Relaxed surfaces of CW2Pt2 (R-3m)

Miller indices refer to the conventional cell with roughly a = 3.0 Å, c = 27.1 Å. A slab's termination, or an adsorbate's site, needn't be the most stable one. Unless it was free, the lattice is the bulk crystal's, which may come from another functional.

A (0001) slab (2 C, 4 Pt and 4 W atoms), relaxed in r2SCAN:
10
Lattice="2.885 0 0 -1.4425 2.4985 0 0 0 31.058" pbc="T T F"
Pt 0 0 7.403
W 0 1.666 9.522
C 0 0 10.853
W 1.443 0.833 12.187
Pt 0 0 14.344
Pt 0 1.666 16.714
W 1.443 0.833 18.871
C 0 1.666 20.205
W 0 0 21.536
Pt 0 1.666 23.655
